Relaxed structures from a DFT study of Pd on W's site at the stacking fault on (110) in WSi2 (I4/mmm)

They can include metastable forms and reference structures, such as a clean host or a free molecule. Learned potentials proposed many of the starting structures, and made any amorphous part.

A guest at one site (PdSi88W43), relaxed in r2SCAN:
132
Lattice="9.0289 0 0 4.4602 7.8503 0 -2.2572 0 24.9182" pbc="T T T"
Si 1.113 0.648 1.163
Si 5.629 0.648 1.165
W 3.372 1.962 1.167
W 7.887 1.962 1.168
Si 5.631 3.277 1.163
Si 10.144 3.277 1.165
Si 3.344 4.573 1.164
Si 7.859 4.573 1.164
W 5.602 5.887 1.168
W 10.117 5.888 1.17
Si 7.861 7.201 1.164
Si 12.375 7.202 1.165
W 4.515 -0.001 3.439
Si 2.26 1.314 3.425
Si 6.774 1.314 3.432
Si 4.485 2.61 3.425
Si 8.999 2.61 3.432
W 2.23 3.925 3.439
W 6.745 3.925 3.44
Si 4.488 5.239 3.431
Si 9.003 5.239 3.434
Si 6.717 6.536 3.432
Si 11.23 6.535 3.434
W 4.46 7.849 3.439
Si 1.105 0.644 5.689
Si 5.632 0.645 5.694
W 3.372 1.962 5.707
W 7.887 1.962 5.711
Si 5.64 3.28 5.688
Si 10.142 3.279 5.695
Si 3.342 4.576 5.694
Si 7.857 4.57 5.705
W 5.603 5.887 5.71
W 10.117 5.887 5.72
Si 7.863 7.198 5.694
Si 12.377 7.204 5.706
Si 2.238 1.308 7.909
Si 4.507 2.615 7.907
W 0.007 0.012 7.984
Si 6.776 1.31 7.981
Si 8.998 2.612 7.982
W 2.221 3.927 7.988
W 6.736 3.91 7.986
Si 4.486 5.236 7.962
Si 8.996 5.228 7.972
Si 6.72 6.538 7.961
Si 11.239 6.546 7.972
W 8.985 7.845 7.987
Pd 3.374 1.966 10.014
Si 3.382 4.608 10.2
Si 7.872 4.574 10.247
W 5.603 5.888 10.221
Si 3.334 7.201 10.247
Si 7.823 7.169 10.197
Si 1.137 0.628 10.279
Si 5.686 0.631 10.25
W 7.888 1.963 10.264
Si 1.059 3.292 10.253
Si 5.611 3.298 10.279
W 10.119 5.888 10.251
Si 7.924 0.616 12.489
Si 3.365 0.695 12.497
W 1.111 1.935 12.507
W 5.632 1.991 12.505
Si 3.378 3.23 12.495
Si 7.849 3.31 12.489
Si 5.621 4.567 12.488
Si 10.153 4.552 12.48
W 3.343 5.85 12.472
W 7.859 5.927 12.471
Si 5.584 7.21 12.488
Si 10.08 7.225 12.479
W 2.252 0.002 14.743
Si -0.007 1.32 14.746
Si 6.751 2.606 14.745
W 4.492 3.924 14.741
W 9.001 3.937 14.725
Si 2.235 5.234 14.742
Si 6.746 5.245 14.742
Si 4.458 6.532 14.742
Si 8.969 6.542 14.742
W 11.232 7.841 14.725
Si 4.516 1.308 14.755
Si 2.228 2.618 14.755
Si -1.147 0.645 17.014
Si 3.367 0.647 17.017
W 1.112 1.964 17.004
W 5.633 1.962 17.005
Si 3.377 3.279 17.017
Si 7.891 3.281 17.015
Si 1.085 4.573 17.017
Si 5.599 4.574 17.017
W 3.344 5.889 17.007
W 7.86 5.887 17.007
Si 5.605 7.202 17.017
Si 10.119 7.203 17.017
W 2.256 0.001 19.278
W 6.771 0 19.278
Si 0.001 1.315 19.281
Si 4.517 1.315 19.282
Si 2.228 2.611 19.282
Si 6.743 2.611 19.281
W 4.487 3.925 19.278
W 9.002 3.926 19.278
Si 2.232 5.24 19.282
Si 6.747 5.24 19.282
Si 4.457 6.536 19.282
Si 8.972 6.536 19.283
Si -1.144 0.649 21.549
Si 3.371 0.648 21.549
W 1.115 1.963 21.547
W 5.629 1.963 21.548
Si 3.373 3.277 21.549
Si 7.888 3.277 21.55
Si 1.086 4.574 21.549
Si 5.601 4.574 21.549
W 3.345 5.888 21.548
W 7.859 5.888 21.548
Si 10.118 7.202 21.549
Si 5.603 7.202 21.55
W 2.257 0 23.817
W 6.771 0 23.817
Si 0.001 1.314 23.816
Si 4.515 1.314 23.816
Si 2.229 2.611 23.815
Si 6.743 2.611 23.816
W 4.487 3.925 23.817
W 9.002 3.925 23.816
Si 2.231 5.239 23.816
Si 6.746 5.24 23.817
Si 4.459 6.536 23.816
Si 8.973 6.536 23.816

A guest at one site (PdSi88W43), relaxed in r2SCAN:
132
Lattice="9.0289 0 0 4.4602 7.8503 0 -2.2572 0 24.9182" pbc="T T T"
Si 1.114 0.648 1.148
Si 12.375 7.201 1.148
Si 5.628 0.648 1.159
W 3.374 1.963 1.162
W 7.886 1.963 1.159
Si 5.632 3.277 1.162
Si 10.145 3.277 1.159
Si 3.344 4.572 1.159
Si 7.858 4.572 1.162
W 5.603 5.887 1.159
W 10.115 5.886 1.162
Si 7.862 7.201 1.159
W 0 0 3.41
W 4.515 0 3.435
Si 2.268 1.319 3.41
Si 6.769 1.317 3.425
Si 4.487 2.61 3.437
Si 9 2.616 3.424
W 2.231 3.925 3.434
W 6.745 3.925 3.438
Si 4.49 5.233 3.424
Si 9.003 5.239 3.436
Si 6.72 6.532 3.425
Si 11.222 6.53 3.41
Si 1.132 0.66 5.6
Si 12.357 7.189 5.6
Si 5.635 0.65 5.708
W 3.367 1.956 5.715
W 7.881 1.975 5.692
Si 5.633 3.278 5.71
Si 10.141 3.273 5.708
Si 3.349 4.577 5.708
Si 7.856 4.571 5.71
W 5.608 5.875 5.692
W 10.123 5.893 5.715
Si 7.855 7.2 5.707
Pd 4.461 7.849 7.654
W 4.514 0 7.999
Si 2.284 1.328 7.984
Si 6.79 1.315 7.995
Si 4.486 2.618 7.988
Si 8.993 2.594 8.001
W 2.23 3.925 7.979
W 6.745 3.924 8.01
Si 9.004 5.232 7.988
Si 4.497 5.255 8.001
Si 6.701 6.534 7.995
Si 11.206 6.522 7.984
W 3.354 1.954 10.248
W 10.136 5.898 10.248
Si 5.677 0.644 10.261
Si 1.078 0.651 10.257
W 7.908 1.985 10.292
Si 1.088 3.264 10.261
Si 5.581 3.279 10.259
Si 3.373 4.588 10.262
Si 7.908 4.571 10.259
W 5.582 5.866 10.292
Si 3.382 7.2 10.257
Si 7.812 7.207 10.26
Si 3.396 0.646 12.484
Si 7.91 0.641 12.498
W 1.114 1.972 12.501
W 5.617 1.961 12.49
Si 3.343 3.279 12.485
Si 7.847 3.284 12.488
Si 5.642 4.567 12.489
Si 10.145 4.572 12.485
W 3.344 5.88 12.502
W 7.871 5.89 12.488
Si 5.578 7.211 12.498
Si 10.092 7.206 12.484
W 2.259 -0.001 14.743
W 6.77 0.002 14.744
Si 0.002 1.312 14.749
Si 4.514 1.313 14.744
Si 2.227 2.614 14.745
Si 6.74 2.613 14.745
W 4.489 3.927 14.741
W 9 3.925 14.741
Si 2.232 5.237 14.745
Si 6.749 5.238 14.745
Si 4.457 6.539 14.749
Si 8.974 6.539 14.744
Si -1.146 0.647 17.013
Si 3.368 0.648 17.014
W 1.116 1.963 17.008
W 5.629 1.963 17.008
Si 3.376 3.279 17.012
Si 7.89 3.279 17.012
Si 1.083 4.572 17.012
Si 5.598 4.572 17.012
W 3.344 5.888 17.009
W 7.859 5.888 17.008
Si 5.606 7.204 17.013
Si 10.12 7.204 17.014
W 2.257 0 19.278
W 6.772 0 19.277
Si 0.002 1.315 19.278
Si 4.517 1.315 19.278
Si 2.228 2.611 19.278
Si 6.742 2.611 19.278
W 4.487 3.926 19.277
W 9.001 3.925 19.278
Si 2.232 5.24 19.278
Si 6.746 5.24 19.278
Si 4.458 6.536 19.279
Si 8.972 6.535 19.278
Si -1.143 0.649 21.544
Si 3.371 0.648 21.544
W 1.115 1.963 21.545
W 5.63 1.962 21.544
Si 3.374 3.277 21.545
Si 7.888 3.277 21.544
Si 1.087 4.573 21.544
Si 5.601 4.573 21.545
W 3.345 5.888 21.544
W 7.859 5.887 21.545
Si 5.603 7.202 21.544
Si 10.117 7.202 21.544
W 2.257 0 23.812
W 6.772 0 23.808
Si 0.002 1.315 23.809
Si 4.516 1.315 23.811
Si 2.23 2.611 23.809
Si 6.743 2.611 23.81
W 4.487 3.925 23.811
W 9.002 3.925 23.812
Si 2.232 5.239 23.811
Si 6.745 5.239 23.809
Si 4.459 6.535 23.81
Si 8.972 6.535 23.809

A guest at one site (PdSi88W43), relaxed in r2SCAN:
132
Lattice="9.0289 0 0 4.4602 7.8503 0 -2.2572 0 24.9182" pbc="T T T"
Si 1.111 0.646 1.156
Si 5.632 0.648 1.157
W 3.372 1.963 1.155
W 7.887 1.962 1.166
Si 5.633 3.278 1.155
Si 10.141 3.277 1.157
Si 3.346 4.577 1.157
Si 7.857 4.572 1.167
W 5.603 5.887 1.166
W 10.117 5.888 1.176
Si 7.859 7.198 1.157
Si 12.377 7.203 1.166
W 0.01 0.006 3.443
Si 2.261 1.316 3.395
Si 6.763 1.311 3.431
Si 4.483 2.609 3.394
Si 9.01 2.614 3.431
W 2.222 3.939 3.424
W 6.735 3.919 3.444
Si 4.482 5.233 3.433
Si 8.996 5.235 3.432
Si 6.723 6.542 3.433
Si 11.238 6.54 3.432
W 8.982 7.836 3.424
Si 1.067 0.622 5.711
Si 5.626 0.629 5.708
Pd 3.372 1.961 5.658
W 7.887 1.962 5.715
Si 5.678 3.303 5.711
Si 10.148 3.296 5.708
Si 3.326 4.581 5.71
Si 7.859 4.574 5.709
W 5.602 5.888 5.715
W 10.117 5.887 5.716
Si 7.879 7.193 5.71
Si 12.375 7.2 5.709
W 0.008 0.006 7.981
Si 2.275 1.318 8.008
Si 6.761 1.308 7.987
Si 4.47 2.606 8.008
Si 9.012 2.617 7.986
W 2.228 3.938 8.009
W 6.736 3.919 7.981
Si 4.48 5.229 7.988
Si 8.993 5.233 7.986
Si 6.725 6.547 7.988
Si 11.241 6.542 7.985
W 8.978 7.838 8.009
W 7.888 1.963 10.237
Si 7.882 4.57 10.245
W 5.603 5.888 10.241
W 10.116 5.888 10.23
Si 3.323 7.206 10.244
Si 1.14 0.647 10.253
Si 5.66 0.645 10.254
W 3.372 1.962 10.265
Si 1.085 3.28 10.254
Si 5.605 3.278 10.252
Si 3.373 4.574 10.253
Si 7.832 7.201 10.253
Si 3.401 0.644 12.479
Si 7.911 0.648 12.474
W 1.111 1.966 12.48
W 5.633 1.96 12.479
Si 3.343 3.281 12.479
Si 7.862 3.278 12.474
Si 5.629 4.571 12.476
Si 10.141 4.576 12.477
W 3.343 5.89 12.478
W 7.861 5.886 12.48
Si 5.574 7.205 12.476
Si 10.093 7.2 12.476
W 2.257 0 14.729
W 6.772 0 14.732
Si 0.001 1.313 14.738
Si 4.517 1.313 14.738
Si 2.228 2.613 14.738
Si 6.742 2.613 14.738
W 4.487 3.925 14.729
W 9.002 3.926 14.732
Si 2.232 5.238 14.739
Si 6.747 5.237 14.739
Si 4.457 6.539 14.738
Si 8.972 6.538 14.739
Si -1.147 0.647 17.007
Si 3.368 0.647 17.008
W 1.115 1.962 16.999
W 5.629 1.963 17
Si 3.377 3.279 17.007
Si 7.891 3.279 17.007
Si 1.083 4.572 17.007
Si 5.598 4.572 17.008
W 3.345 5.887 17
W 7.859 5.888 16.999
Si 5.606 7.204 17.007
Si 10.121 7.204 17.007
W 2.257 0.001 19.271
W 6.771 0 19.272
Si 0.002 1.315 19.274
Si 4.517 1.315 19.274
Si 2.228 2.61 19.274
Si 6.742 2.61 19.275
W 4.488 3.925 19.273
W 9.002 3.925 19.271
Si 2.232 5.24 19.274
Si 6.747 5.241 19.275
Si 4.458 6.535 19.275
Si 8.972 6.535 19.275
Si -1.144 0.648 21.541
Si 3.371 0.648 21.543
W 1.115 1.963 21.539
W 5.629 1.962 21.542
Si 3.374 3.277 21.541
Si 7.888 3.277 21.543
Si 1.086 4.574 21.543
Si 5.601 4.573 21.543
W 3.345 5.888 21.542
W 7.86 5.888 21.543
Si 5.604 7.202 21.543
Si 10.118 7.202 21.543
W 6.772 0 23.814
Si 0.003 1.315 23.805
Si 4.516 1.314 23.811
Si 2.228 2.61 23.805
Si 6.743 2.611 23.811
W 4.487 3.925 23.814
W 9.001 3.926 23.81
Si 2.231 5.24 23.811
Si 6.746 5.24 23.814
Si 4.459 6.535 23.811
Si 8.973 6.536 23.814
W 6.718 7.849 23.81

A guest at one site (PdSi88W43), relaxed in r2SCAN:
132
Lattice="9.0289 0 0 4.4602 7.8503 0 -2.2572 0 24.9182" pbc="T T T"
Si 1.071 0.623 1.167
Si 5.63 0.631 1.167
Pd 3.373 1.963 1.165
W 7.887 1.963 1.168
Si 5.673 3.302 1.167
Si 10.143 3.294 1.167
Si 3.33 4.583 1.167
Si 7.862 4.575 1.167
W 5.603 5.888 1.168
W 10.117 5.888 1.168
Si 7.874 7.192 1.167
Si 12.372 7.2 1.167
W 0.01 0.006 3.436
Si 6.763 1.311 3.446
Si 9.011 2.614 3.446
W 6.734 3.919 3.437
Si 4.481 5.232 3.446
Si 8.996 5.235 3.443
Si 6.724 6.543 3.446
Si 11.237 6.54 3.443
Si 2.267 1.319 3.473
Si 4.477 2.605 3.473
W 2.222 3.938 3.458
W 8.982 7.837 3.458
Si 1.11 0.645 5.718
Si 5.628 0.646 5.719
W 3.372 1.962 5.728
W 7.887 1.963 5.717
Si 5.635 3.279 5.718
Si 10.146 3.278 5.718
Si 3.343 4.574 5.719
Si 7.854 4.571 5.709
W 5.602 5.888 5.718
W 10.117 5.888 5.706
Si 7.862 7.201 5.718
Si 12.38 7.205 5.709
W 0 0 7.986
Si 2.261 1.313 7.989
Si 6.774 1.311 7.983
Si 4.484 2.612 7.989
Si 9 2.613 7.983
W 2.23 3.926 7.991
W 6.745 3.925 7.986
Si 4.489 5.238 7.984
Si 9.006 5.238 7.981
Si 6.716 6.538 7.984
Si 11.229 6.537 7.981
W 8.976 7.849 7.991
Si 1.14 0.646 10.248
Si 5.655 0.646 10.245
W 3.372 1.962 10.244
W 7.888 1.963 10.241
Si 1.09 3.279 10.246
Si 5.605 3.279 10.247
Si 3.37 4.571 10.246
Si 7.886 4.571 10.246
W 5.603 5.888 10.241
W 10.117 5.888 10.243
Si 3.319 7.204 10.245
Si 7.835 7.204 10.246
Si 3.398 0.646 12.473
Si 7.913 0.647 12.472
W 1.114 1.963 12.477
W 5.629 1.962 12.476
Si 3.346 3.28 12.472
Si 7.86 3.279 12.472
Si 5.629 4.572 12.472
Si 10.143 4.571 12.472
W 3.345 5.888 12.476
W 7.859 5.888 12.477
Si 5.576 7.204 12.472
Si 10.09 7.204 12.471
W 2.257 0.001 14.727
W 6.771 0 14.728
Si 0.002 1.313 14.733
Si 4.517 1.313 14.734
Si 2.228 2.613 14.734
Si 6.742 2.613 14.734
W 4.487 3.926 14.728
W 9.001 3.926 14.727
Si 2.232 5.238 14.734
Si 6.747 5.238 14.735
Si 4.457 6.538 14.734
Si 8.972 6.538 14.735
Si -1.147 0.646 17.001
Si 3.368 0.646 17.003
W 1.115 1.963 16.994
W 5.63 1.963 16.996
Si 3.377 3.279 17.001
Si 7.891 3.279 17.002
Si 1.083 4.572 17.003
Si 5.598 4.572 17.003
W 3.345 5.888 16.996
W 7.859 5.888 16.997
Si 5.607 7.204 17.003
Si 10.121 7.204 17.003
W 6.772 0 19.272
Si 0.004 1.316 19.265
Si 4.517 1.315 19.27
Si 2.226 2.609 19.265
Si 6.742 2.611 19.27
W 4.487 3.925 19.272
W 9.001 3.927 19.267
Si 2.232 5.241 19.27
Si 6.747 5.241 19.273
Si 4.458 6.535 19.27
Si 8.972 6.535 19.273
W 6.719 7.849 19.266
Si -1.145 0.647 21.535
Si 3.374 0.649 21.534
W 1.115 1.962 21.53
W 5.63 1.962 21.541
Si 3.375 3.278 21.535
Si 7.885 3.276 21.535
Si 1.089 4.576 21.534
Si 5.599 4.572 21.544
W 3.345 5.888 21.541
Si 5.602 7.199 21.535
Si 10.12 7.203 21.544
W 7.859 5.887 21.551
W 6.782 0.006 23.818
Si 0.007 1.318 23.78
Si 4.505 1.31 23.807
Si 2.222 2.607 23.78
Si 6.754 2.615 23.807
W 4.476 3.918 23.817
W 8.993 3.939 23.795
Si 2.222 5.232 23.807
Si 6.737 5.234 23.81
Si 4.468 6.543 23.807
Si 8.981 6.541 23.809
W 6.725 7.836 23.796

A guest at one site (PdSi88W43), relaxed in r2SCAN:
132
Lattice="9.0289 0 0 4.4602 7.8503 0 -2.2572 0 24.9182" pbc="T T T"
Si 5.621 0.644 1.202
Si 1.125 0.652 1.176
W 3.365 1.976 1.187
W 7.876 1.957 1.166
Si 5.622 3.269 1.176
Si 10.137 3.272 1.173
Si 3.352 4.578 1.173
Si 7.867 4.581 1.176
W 5.613 5.894 1.166
W 10.125 5.874 1.187
Si 7.868 7.206 1.203
Si 12.364 7.198 1.176
W 0 0 3.443
Si 2.256 1.315 3.449
Si 6.775 1.316 3.448
Si 4.487 2.613 3.449
Si 8.998 2.609 3.44
W 2.23 3.925 3.432
W 6.744 3.925 3.444
Si 4.491 5.241 3.439
Si 9.002 5.238 3.449
Si 6.714 6.534 3.448
Si 11.232 6.536 3.449
W 4.514 0 3.454
Si 1.111 0.647 5.713
Si 5.623 0.645 5.718
W 3.371 1.964 5.72
W 7.887 1.963 5.715
Si 5.633 3.279 5.713
Si 10.149 3.279 5.709
Si 3.34 4.571 5.71
Si 7.856 4.571 5.713
W 5.602 5.888 5.715
W 10.118 5.886 5.72
Si 7.866 7.205 5.718
Si 12.378 7.203 5.713
W 0 0 7.988
W 4.515 0 7.99
Si 2.26 1.313 7.981
Si 6.775 1.312 7.983
Si 4.484 2.612 7.982
Si 9 2.612 7.981
W 2.23 3.925 7.987
W 6.745 3.925 7.988
Si 4.49 5.237 7.981
Si 9.005 5.237 7.982
Si 6.715 6.537 7.983
Si 11.229 6.537 7.981
Si 1.142 0.646 10.244
Si 5.655 0.646 10.244
W 3.372 1.962 10.24
W 7.888 1.963 10.239
Si 1.09 3.279 10.243
Si 5.603 3.279 10.244
Si 3.37 4.571 10.242
Si 7.886 4.571 10.244
W 5.602 5.888 10.239
W 10.117 5.887 10.24
Si 3.319 7.204 10.244
Si 7.834 7.204 10.244
Si 3.398 0.646 12.469
Si 7.913 0.647 12.469
W 1.115 1.963 12.473
W 5.629 1.963 12.474
Si 3.346 3.28 12.469
Si 7.862 3.279 12.47
Si 5.628 4.571 12.469
Si 10.141 4.571 12.47
W 3.344 5.887 12.474
W 7.86 5.888 12.473
Si 5.576 7.204 12.469
Si 10.09 7.204 12.469
W 2.257 0 14.723
W 6.772 0 14.725
Si 0.003 1.313 14.731
Si 4.517 1.313 14.73
Si 2.227 2.613 14.731
Si 6.742 2.613 14.732
W 4.487 3.925 14.725
W 9.001 3.925 14.726
Si 2.232 5.238 14.732
Si 6.747 5.238 14.731
Si 4.457 6.538 14.73
Si 8.972 6.538 14.731
Si -1.147 0.647 17
Si 3.366 0.645 16.995
W 1.114 1.964 16.993
W 5.629 1.963 16.998
Si 3.376 3.279 17
Si 7.892 3.28 17.003
Si 1.082 4.571 17.003
Si 5.598 4.572 17
W 3.345 5.888 16.998
W 7.86 5.886 16.993
Si 5.609 7.205 16.995
Si 10.121 7.204 17
W 2.258 0 19.259
W 6.772 0 19.27
Si -0.001 1.315 19.264
Si 4.518 1.316 19.265
Si 2.229 2.613 19.264
Si 6.74 2.609 19.274
W 4.487 3.925 19.269
W 9.002 3.925 19.281
Si 2.234 5.241 19.273
Si 6.745 5.238 19.264
Si 4.456 6.535 19.265
Si 8.975 6.536 19.264
Si 3.364 0.644 21.51
Si -1.132 0.652 21.537
W 1.107 1.976 21.526
W 5.619 1.956 21.547
Si 3.365 3.269 21.537
Si 7.88 3.272 21.54
Si 1.095 4.578 21.54
Si 5.61 4.581 21.537
W 3.356 5.894 21.547
W 7.867 5.874 21.526
Si 5.61 7.206 21.511
Si 10.107 7.198 21.537
Pd 2.257 0 23.816
W 6.772 0 23.816
Si -0.001 1.332 23.816
Si 4.558 1.339 23.816
Si 2.215 2.621 23.815
Si 6.746 2.613 23.816
W 4.487 3.925 23.816
W 9.002 3.925 23.816
Si 2.228 5.238 23.815
Si 6.76 5.229 23.816
Si 4.416 6.511 23.815
Si 8.975 6.519 23.815
